Relaxed structures from a DFT study of interstitial F at the 90° Shockley partial in Ge (Fd-3m)

They can include metastable forms and reference structures, such as a clean host or a free molecule. Learned potentials proposed many of the starting structures, and made any amorphous part.

The defect in the dipole's cell (FGe576, charge -1), relaxed in r2SCAN:
577
Lattice="19.6782 -19.7375 0.0104 21.9969 19.7375 -0.0297 0 0 16.0607" pbc="T T T"
Ge 20.506 -16.858 0.014
Ge 22.786 -16.019 0.012
Ge 15.736 -13.568 0.012
Ge 22.695 -13.561 0.009
Ge 18.054 -12.738 0.013
Ge 24.973 -12.694 0.006
Ge 11.005 -10.287 0.009
Ge 18.022 -10.271 0.009
Ge 24.948 -10.252 0.002
Ge 20.344 -9.451 0.007
Ge 20.375 -6.988 0.007
Ge 27.269 -6.995 -0.006
Ge 15.732 -6.158 0.001
Ge 22.699 -6.164 0.003
Ge 29.575 -6.194 0.016
Ge 8.611 -6.143 0.008
Ge 29.609 -3.751 0.025
Ge 15.834 -3.689 0.001
Ge 22.805 -3.702 0.003
Ge 3.828 -2.877 0.02
Ge 18.207 -2.879 0.001
Ge 25.136 -2.877 -0.005
Ge 18.521 -0.426 0.008
Ge 1.123 0.412 0.037
Ge 20.855 0.418 -0.011
Ge 35.524 2.828 0.009
Ge 7.673 2.918 -0.006
Ge 21.153 2.87 0
Ge 14.359 3.02 0.016
Ge 30.62 3.589 0.049
Ge 23.501 3.701 -0.001
Ge 37.831 3.702 0
Ge 16.662 3.766 0.003
Ge 30.649 6.09 0.008
Ge 16.722 6.202 0.006
Ge 23.611 6.163 -0.002
Ge 32.994 6.95 -0.02
Ge 19.028 7.007 -0.002
Ge 25.953 6.972 0
Ge 25.983 9.443 -0.003
Ge 12.16 9.459 -0.014
Ge 19.048 9.455 0.001
Ge 14.459 10.259 0.023
Ge 21.352 10.282 -0.008
Ge 28.316 10.26 0.009
Ge 21.314 12.74 -0.008
Ge 28.289 12.739 -0.005
Ge 16.723 13.507 -0.017
Ge 23.619 13.565 -0.012
Ge 23.522 16.026 -0.011
Ge 18.897 16.841 -0.009
Ge 3.491 -0.413 0.082
Ge 7.95 0.449 0.071
Ge 14.433 12.692 0.058
Ge 31.916 -2.985 0.152
Ge 13.925 0.642 0.274
Ge 32.487 -0.651 0.679
Ge 11.605 0.65 1.304
Ge 34.798 -0.659 1.67
Ge 11.043 3.002 1.841
Ge 12.198 -6.082 1.942
Ge 12.234 -3.577 1.874
Ge 28.817 -0.455 1.946
Ge 24.338 0.405 1.937
Ge 8.716 7.068 1.937
Ge 17.054 -16.874 2.021
Ge 19.34 -16.022 2.022
Ge 19.234 -13.563 2.018
Ge 26.125 -13.527 1.998
Ge 14.508 -12.79 2.017
Ge 21.535 -12.734 2.014
Ge 14.505 -10.295 2.009
Ge 21.503 -10.276 2.011
Ge 28.378 -10.248 1.981
Ge 16.843 -9.461 2.018
Ge 30.691 -9.492 2.002
Ge 9.838 -9.435 2.024
Ge 23.806 -9.44 2.011
Ge 30.684 -7.074 2.009
Ge 16.876 -6.982 2.021
Ge 23.834 -6.989 2.01
Ge 9.843 -6.926 2.011
Ge 19.221 -6.169 2.017
Ge 26.143 -6.17 2.002
Ge 5.032 -3.687 2.034
Ge 19.328 -3.702 2.02
Ge 26.236 -3.718 2.005
Ge 35.232 -3.032 2.016
Ge 21.677 -2.875 2.009
Ge 28.545 -2.912 2.039
Ge 7.354 -2.826 2.043
Ge 14.678 -2.816 1.987
Ge 21.966 -0.42 1.989
Ge 17.492 0.424 2.038
Ge 39.337 0.391 2.048
Ge 4.264 2.885 2.014
Ge 17.72 2.881 2.015
Ge 24.66 2.859 1.993
Ge 27.057 3.64 1.989
Ge 34.166 3.566 1.994
Ge 20.042 3.705 2.01
Ge 6.508 3.768 1.979
Ge 13.272 3.899 1.997
Ge 27.131 6.124 1.996
Ge 34.159 6.073 1.975
Ge 20.147 6.163 2.006
Ge 13.3 6.304 2.01
Ge 29.495 6.918 2.038
Ge 15.609 7.037 2.014
Ge 22.467 6.994 2.004
Ge 29.508 9.424 2.014
Ge 15.612 9.464 2.026
Ge 22.499 9.456 2.004
Ge 17.905 10.282 2.008
Ge 24.821 10.28 2.002
Ge 17.866 12.725 2.008
Ge 24.793 12.747 2
Ge 20.152 13.56 2
Ge 27.114 13.581 2.002
Ge 20.049 16.008 2.003
Ge 22.327 16.849 1.991
Ge 21.998 19.311 2.002
Ge 32.97 -6.273 2.104
Ge 15.178 -0.385 2.084
Ge 4.668 0.433 2.088
Ge 31.723 2.754 2.111
Ge 32.955 -3.849 2.166
Ge 7.083 -0.355 2.196
Ge 31.104 0.35 2.422
Ge 11.741 -0.356 3.608
Ge 35.333 0.472 3.807
F 33.406 1.069 3.792
Ge 11.13 -2.765 3.909
Ge 37.992 -0.414 3.944
Ge 27.668 0.371 3.929
Ge 9.887 3.855 3.861
Ge 9.873 6.278 3.92
Ge 20.512 -16.857 4.03
Ge 22.789 -16.013 4.031
Ge 15.736 -13.579 4.019
Ge 22.69 -13.562 4.022
Ge 18.052 -12.744 4.022
Ge 24.977 -12.729 4.016
Ge 11.005 -10.304 4.026
Ge 18.026 -10.28 4.02
Ge 24.939 -10.285 4.014
Ge 20.346 -9.458 4.018
Ge 27.232 -9.465 3.997
Ge 13.335 -9.429 4.008
Ge 20.379 -6.997 4.018
Ge 27.235 -7.038 4.008
Ge 13.351 -6.924 3.985
Ge 29.544 -6.303 4.012
Ge 22.698 -6.165 4.016
Ge 8.681 -6.055 4.03
Ge 15.713 -6.13 4.026
Ge 29.572 -3.898 4.025
Ge 36.371 -3.767 4.044
Ge 22.803 -3.708 4.012
Ge 15.789 -3.648 4.034
Ge 8.669 -3.533 4.023
Ge 3.797 -2.887 4.031
Ge 18.184 -2.863 4.029
Ge 25.124 -2.884 4.007
Ge 3.471 -0.423 4.036
Ge 25.352 -0.426 3.982
Ge 1.141 0.416 4.011
Ge 20.874 0.416 4.033
Ge 28.173 2.804 4.033
Ge 14.294 2.909 3.981
Ge 21.167 2.871 4.014
Ge 35.51 2.909 3.968
Ge 7.622 3.016 4.014
Ge 16.607 3.712 4.017
Ge 23.517 3.697 4.002
Ge 37.842 3.693 3.988
Ge 16.699 6.166 4.02
Ge 23.624 6.165 4.005
Ge 33.001 6.925 4.006
Ge 19.009 6.984 4.012
Ge 25.97 6.978 4
Ge 12.16 7.074 4.014
Ge 19.037 9.436 4.011
Ge 12.154 9.492 4.021
Ge 26.002 9.459 4.003
Ge 14.466 10.25 4.041
Ge 21.34 10.271 4.011
Ge 28.341 10.294 4.012
Ge 21.304 12.728 4.008
Ge 28.337 12.792 4.004
Ge 16.721 13.529 4.025
Ge 23.606 13.555 4.005
Ge 23.499 16.013 4
Ge 18.923 16.901 4
Ge 18.501 -0.41 4.086
Ge 14.035 0.447 4.063
Ge 30.621 3.562 4.147
Ge 30.649 6.07 4.079
Ge 14.45 12.672 4.076
Ge 31.797 -2.99 4.188
Ge 8.05 0.628 4.3
Ge 31.216 -0.638 4.73
Ge 10.359 0.641 5.342
Ge 28.907 -0.656 5.752
Ge 39.326 0.381 5.889
Ge 10.922 2.983 5.87
Ge 17.025 -16.886 6.032
Ge 19.32 -16.036 6.037
Ge 19.223 -13.574 6.032
Ge 26.123 -13.511 6.038
Ge 14.553 -12.743 6.025
Ge 21.526 -12.746 6.032
Ge 14.527 -10.265 6.013
Ge 21.492 -10.288 6.029
Ge 28.386 -10.257 6
Ge 23.794 -9.461 6.021
Ge 30.685 -9.458 6.036
Ge 9.837 -9.443 6.035
Ge 16.86 -9.447 6.024
Ge 16.891 -6.978 6.022
Ge 23.815 -7.013 6.024
Ge 30.681 -7.037 6.044
Ge 9.842 -6.937 6.033
Ge 19.233 -6.167 6.024
Ge 26.119 -6.209 6.016
Ge 12.191 -6.091 6.009
Ge 26.178 -3.775 6.02
Ge 5.014 -3.71 6.027
Ge 19.343 -3.705 6.023
Ge 12.22 -3.587 5.984
Ge 28.478 -3.031 6.008
Ge 21.69 -2.874 6.021
Ge 35.185 -2.93 6.024
Ge 7.316 -2.822 6.019
Ge 34.882 -0.472 5.991
Ge 21.987 -0.422 6.033
Ge 24.321 0.421 6.011
Ge 4.27 2.898 6.027
Ge 17.706 2.874 6.028
Ge 24.639 2.874 6.02
Ge 13.232 3.744 5.997
Ge 20.038 3.698 6.018
Ge 27.014 3.68 6.016
Ge 34.314 3.678 6.014
Ge 6.52 3.792 6.042
Ge 34.226 6.148 6.019
Ge 13.268 6.189 6.006
Ge 20.144 6.16 6.019
Ge 27.114 6.152 6.019
Ge 8.732 7.048 5.956
Ge 15.574 6.992 6.028
Ge 22.469 6.983 6.014
Ge 29.469 6.96 6.05
Ge 15.594 9.432 6.044
Ge 22.499 9.446 6.015
Ge 29.498 9.449 6.028
Ge 17.896 10.249 6.02
Ge 24.821 10.265 6.013
Ge 17.87 12.69 6.015
Ge 24.788 12.733 6.009
Ge 20.149 13.559 6.014
Ge 27.106 13.562 6.01
Ge 20.055 16.014 6.001
Ge 22.336 16.853 6.01
Ge 22.024 19.32 5.984
Ge 32.978 -6.259 6.088
Ge 32.959 -3.836 6.143
Ge 14.633 -2.814 6.067
Ge 6.802 -0.384 6.128
Ge 4.498 0.43 6.067
Ge 17.321 0.429 6.095
Ge 32.002 2.78 6.131
Ge 14.894 -0.346 6.202
Ge 32.603 0.371 6.455
Ge 10.228 -0.389 7.62
Ge 27.945 0.34 7.848
Ge 10.851 -2.802 7.915
Ge 36.05 0.382 7.93
Ge 9.89 3.843 7.911
Ge 20.507 -16.858 8.045
Ge 22.786 -16.019 8.044
Ge 15.735 -13.569 8.039
Ge 22.695 -13.561 8.039
Ge 18.053 -12.739 8.041
Ge 24.974 -12.694 8.036
Ge 11.006 -10.292 8.047
Ge 18.021 -10.272 8.038
Ge 24.948 -10.251 8.033
Ge 13.345 -9.455 8.023
Ge 20.343 -9.451 8.037
Ge 27.25 -9.433 8.008
Ge 13.377 -6.966 8
Ge 20.375 -6.988 8.037
Ge 27.27 -6.993 8.024
Ge 15.732 -6.159 8.032
Ge 22.699 -6.164 8.033
Ge 29.577 -6.19 8.047
Ge 8.611 -6.143 8.038
Ge 36.328 -3.796 8.013
Ge 8.527 -3.666 8.027
Ge 15.834 -3.689 8.032
Ge 22.805 -3.702 8.034
Ge 18.207 -2.879 8.031
Ge 25.137 -2.878 8.024
Ge 18.522 -0.426 8.039
Ge 25.52 -0.432 7.958
Ge 38.358 -0.427 7.971
Ge 20.856 0.417 8.018
Ge 28.216 2.81 7.983
Ge 35.524 2.821 8.022
Ge 7.673 2.918 8.024
Ge 21.154 2.87 8.03
Ge 14.358 3.02 8.046
Ge 23.502 3.7 8.028
Ge 37.83 3.701 8.018
Ge 16.661 3.766 8.032
Ge 30.65 6.085 8.044
Ge 16.722 6.202 8.035
Ge 23.611 6.162 8.028
Ge 9.866 6.264 7.965
Ge 32.995 6.942 8.02
Ge 12.165 7.039 8.008
Ge 19.027 7.007 8.028
Ge 25.954 6.972 8.029
Ge 25.983 9.442 8.026
Ge 12.16 9.46 8.016
Ge 19.048 9.455 8.031
Ge 21.351 10.282 8.023
Ge 28.316 10.26 8.038
Ge 21.314 12.739 8.02
Ge 28.289 12.739 8.025
Ge 16.723 13.508 8.016
Ge 23.619 13.565 8.019
Ge 23.522 16.026 8.016
Ge 18.899 16.839 8.01
Ge 29.614 -3.745 8.054
Ge 3.828 -2.876 8.051
Ge 3.493 -0.412 8.113
Ge 1.127 0.412 8.058
Ge 7.95 0.45 8.101
Ge 30.632 3.581 8.057
Ge 14.459 10.258 8.053
Ge 14.434 12.691 8.086
Ge 31.924 -2.979 8.188
Ge 13.924 0.642 8.304
Ge 32.466 -0.634 8.728
Ge 11.604 0.65 9.334
Ge 34.787 -0.626 9.753
Ge 12.233 -3.577 9.904
Ge 11.044 3.002 9.871
Ge 17.045 -16.856 10.049
Ge 19.234 -13.559 10.047
Ge 26.125 -13.527 10.028
Ge 14.504 -12.799 10.045
Ge 21.537 -12.733 10.044
Ge 14.501 -10.301 10.039
Ge 21.503 -10.275 10.041
Ge 28.378 -10.248 10.012
Ge 16.84 -9.465 10.048
Ge 30.692 -9.493 10.032
Ge 23.806 -9.439 10.042
Ge 30.685 -7.074 10.039
Ge 23.835 -6.988 10.04
Ge 9.842 -6.924 10.042
Ge 19.22 -6.171 10.047
Ge 26.145 -6.169 10.033
Ge 12.197 -6.082 9.972
Ge 26.237 -3.715 10.035
Ge 35.222 -3.016 10.039
Ge 21.676 -2.876 10.039
Ge 14.678 -2.816 10.017
Ge 21.966 -0.42 10.02
Ge 28.804 -0.449 9.99
Ge 24.339 0.405 9.966
Ge 39.368 0.417 10.014
Ge 4.266 2.886 10.045
Ge 17.719 2.881 10.044
Ge 24.66 2.858 10.023
Ge 34.172 3.526 10.023
Ge 27.057 3.642 10.016
Ge 20.041 3.705 10.039
Ge 6.51 3.768 10.01
Ge 13.273 3.899 10.027
Ge 34.158 6.05 10.019
Ge 27.13 6.125 10.025
Ge 20.147 6.162 10.036
Ge 13.3 6.304 10.04
Ge 15.61 7.036 10.044
Ge 22.467 6.994 10.034
Ge 8.717 7.068 9.967
Ge 29.507 9.426 10.044
Ge 22.499 9.456 10.034
Ge 17.905 10.281 10.039
Ge 24.821 10.28 10.031
Ge 17.866 12.725 10.038
Ge 24.794 12.747 10.03
Ge 20.153 13.558 10.03
Ge 27.115 13.581 10.032
Ge 20.05 16.009 10.02
Ge 22.33 16.847 10.022
Ge 22.018 19.311 10.032
Ge 19.34 -16.017 10.053
Ge 9.838 -9.434 10.055
Ge 16.875 -6.985 10.051
Ge 32.973 -6.28 10.134
Ge 5.033 -3.687 10.064
Ge 19.327 -3.703 10.05
Ge 28.55 -2.912 10.07
Ge 7.355 -2.825 10.073
Ge 15.177 -0.384 10.114
Ge 4.671 0.435 10.118
Ge 17.491 0.424 10.068
Ge 31.707 2.761 10.142
Ge 29.492 6.92 10.066
Ge 15.612 9.464 10.055
Ge 32.957 -3.857 10.194
Ge 7.085 -0.354 10.227
Ge 31.095 0.351 10.462
Ge 11.741 -0.356 11.638
Ge 11.13 -2.764 11.939
Ge 35.758 0.349 11.853
Ge 9.888 3.855 11.892
Ge 15.726 -13.587 12.049
Ge 24.978 -12.728 12.046
Ge 24.94 -10.284 12.044
Ge 20.343 -9.462 12.049
Ge 27.232 -9.465 12.027
Ge 13.335 -9.43 12.038
Ge 20.377 -6.999 12.048
Ge 27.235 -7.038 12.039
Ge 13.351 -6.925 12.015
Ge 29.545 -6.305 12.043
Ge 22.696 -6.167 12.046
Ge 22.801 -3.71 12.042
Ge 25.123 -2.885 12.037
Ge 25.347 -0.427 12.015
Ge 38.175 -0.436 11.968
Ge 1.15 0.423 12.041
Ge 27.661 0.379 11.969
Ge 35.485 2.822 12.007
Ge 14.294 2.909 12.011
Ge 21.165 2.871 12.043
Ge 7.623 3.017 12.044
Ge 16.607 3.712 12.048
Ge 23.515 3.697 12.03
Ge 37.809 3.681 12.019
Ge 16.699 6.166 12.05
Ge 23.622 6.165 12.035
Ge 9.874 6.278 11.951
Ge 32.999 6.923 12.038
Ge 19.01 6.983 12.042
Ge 25.968 6.979 12.03
Ge 12.161 7.073 12.044
Ge 19.037 9.434 12.041
Ge 26.001 9.459 12.033
Ge 21.34 10.271 12.042
Ge 28.34 10.297 12.041
Ge 21.305 12.729 12.039
Ge 28.337 12.793 12.034
Ge 23.608 13.554 12.035
Ge 23.501 16.012 12.03
Ge 18.901 16.849 12.03
Ge 20.513 -16.851 12.06
Ge 22.791 -16.01 12.061
Ge 22.691 -13.56 12.053
Ge 18.047 -12.753 12.052
Ge 11.006 -10.304 12.056
Ge 18.021 -10.286 12.05
Ge 8.681 -6.052 12.059
Ge 15.713 -6.131 12.056
Ge 29.571 -3.9 12.056
Ge 36.332 -3.768 12.075
Ge 15.788 -3.649 12.064
Ge 8.669 -3.531 12.053
Ge 3.799 -2.887 12.061
Ge 18.183 -2.864 12.059
Ge 3.477 -0.422 12.067
Ge 18.499 -0.41 12.115
Ge 14.035 0.447 12.093
Ge 20.871 0.416 12.062
Ge 28.165 2.812 12.066
Ge 30.644 6.079 12.109
Ge 12.154 9.491 12.051
Ge 14.468 10.246 12.072
Ge 14.45 12.666 12.107
Ge 16.719 13.526 12.055
Ge 31.799 -3.001 12.214
Ge 30.612 3.573 12.18
Ge 8.052 0.628 12.33
Ge 31.229 -0.649 12.759
Ge 10.36 0.641 13.373
Ge 28.909 -0.646 13.784
Ge 10.923 2.983 13.901
Ge 14.526 -10.266 14.043
Ge 28.386 -10.258 14.03
Ge 26.121 -6.206 14.047
Ge 12.192 -6.09 14.039
Ge 12.221 -3.587 14.014
Ge 28.483 -3.026 14.038
Ge 7.317 -2.822 14.049
Ge 34.889 -0.446 13.977
Ge 24.314 0.422 14.042
Ge 39.351 0.407 13.978
Ge 24.634 2.874 14.05
Ge 13.233 3.744 14.028
Ge 20.038 3.697 14.049
Ge 27.007 3.684 14.049
Ge 34.228 6.14 14.042
Ge 13.268 6.189 14.036
Ge 20.144 6.159 14.049
Ge 27.111 6.155 14.05
Ge 8.733 7.047 13.986
Ge 22.469 6.983 14.045
Ge 22.499 9.446 14.046
Ge 17.897 10.248 14.049
Ge 24.822 10.265 14.043
Ge 17.87 12.69 14.046
Ge 24.788 12.733 14.04
Ge 20.148 13.559 14.045
Ge 27.107 13.561 14.041
Ge 20.055 16.017 14.044
Ge 22.338 16.852 14.039
Ge 22.04 19.32 14.013
Ge 17.017 -16.866 14.064
Ge 19.32 -16.031 14.066
Ge 19.223 -13.57 14.064
Ge 26.124 -13.511 14.068
Ge 14.552 -12.745 14.058
Ge 21.528 -12.744 14.062
Ge 21.492 -10.287 14.06
Ge 23.795 -9.459 14.052
Ge 30.685 -9.46 14.067
Ge 9.835 -9.438 14.062
Ge 16.86 -9.449 14.055
Ge 16.891 -6.979 14.052
Ge 23.816 -7.011 14.054
Ge 30.68 -7.04 14.075
Ge 9.842 -6.934 14.061
Ge 32.979 -6.264 14.118
Ge 19.232 -6.168 14.054
Ge 26.18 -3.769 14.05
Ge 5.015 -3.71 14.058
Ge 19.342 -3.706 14.053
Ge 21.689 -2.875 14.052
Ge 35.17 -2.916 14.063
Ge 14.633 -2.814 14.097
Ge 21.982 -0.422 14.062
Ge 4.5 0.431 14.099
Ge 17.32 0.43 14.125
Ge 4.272 2.899 14.057
Ge 17.706 2.874 14.058
Ge 34.313 3.662 14.055
Ge 6.521 3.792 14.072
Ge 15.575 6.991 14.059
Ge 29.464 6.966 14.08
Ge 15.595 9.431 14.076
Ge 29.496 9.454 14.057
Ge 32.953 -3.843 14.174
Ge 6.803 -0.383 14.159
Ge 14.894 -0.346 14.232
Ge 31.986 2.801 14.174
Ge 32.606 0.385 14.469
Ge 10.229 -0.389 15.651
Ge 10.851 -2.802 15.946
Ge 27.937 0.342 15.883
Ge 36.052 0.389 15.939
Ge 9.89 3.842 15.942
Ge 27.249 -9.434 16.038
Ge 13.378 -6.965 16.03
Ge 36.327 -3.797 16.042
Ge 25.515 -0.431 15.985
Ge 38.357 -0.425 16.034
Ge 28.209 2.811 16.013
Ge 9.866 6.264 15.995
Ge 12.165 7.038 16.039
Ge 13.345 -9.453 16.053
Ge 8.527 -3.666 16.058
